Relaxed crystal structures

Cu12Al3Si4 (I-43d), relaxed in r2SCAN:
{"group": "I-43d", "cell": {"a": 9.768}, "sites": [["Al", "12a", 0.375, 0, 0.25], ["Cu", "48e", 0.0393, 0.3894, 0.1623], ["Si", "16c", 0.2033, 0.2033, 0.2033]]}

Li12Al3Si4 (I-43d), relaxed in r2SCAN:
{"group": "I-43d", "cell": {"a": 10.49}, "sites": [["Al", "12a", 0.375, 0, 0.25], ["Li", "48e", 0.038, 0.3831, 0.1519], ["Si", "16c", 0.2043, 0.2043, 0.2043]]}

Li12Mg3Si4 (I-43d), relaxed in r2SCAN:
{"group": "I-43d", "cell": {"a": 10.673}, "sites": [["Mg", "12a", 0.375, 0, 0.25], ["Li", "48e", 0.0371, 0.3798, 0.1498], ["Si", "16c", 0.2035, 0.2035, 0.2035]]}

Li12Al3Si4 (I-43d), relaxed in PBEsol:
{"group": "I-43d", "cell": {"a": 10.426}, "sites": [["Al", "12a", 0.375, 0, 0.25], ["Li", "48e", 0.0377, 0.3837, 0.1525], ["Si", "16c", 0.204, 0.204, 0.204]]}

Cu12Be3Si4 (I-43d), relaxed in r2SCAN:
{"group": "I-43d", "cell": {"a": 9.473}, "sites": [["Be", "12a", 0.375, 0, 0.25], ["Cu", "48e", 0.0377, 0.3829, 0.1681], ["Si", "16c", 0.2095, 0.2095, 0.2095]]}

Al15Si4 (I-43d), relaxed in r2SCAN:
{"group": "I-43d", "cell": {"a": 10.589}, "sites": [["Al", "12a", 0.375, 0, 0.25], ["Al", "48e", 0.039, 0.3905, 0.1651], ["Si", "16c", 0.202, 0.202, 0.202]]}

Pd3Cu12Si4 (I-43d), relaxed in r2SCAN:
{"group": "I-43d", "cell": {"a": 9.774}, "sites": [["Pd", "12a", 0.375, 0, 0.25], ["Cu", "48e", 0.0381, 0.3943, 0.1599], ["Si", "16c", 0.2032, 0.2032, 0.2032]]}

Li3Cu12Si4 (I-43d), relaxed in r2SCAN:
{"group": "I-43d", "cell": {"a": 9.622}, "sites": [["Li", "12a", 0.375, 0, 0.25], ["Cu", "48e", 0.0386, 0.3855, 0.1639], ["Si", "16c", 0.2068, 0.2068, 0.2068]]}
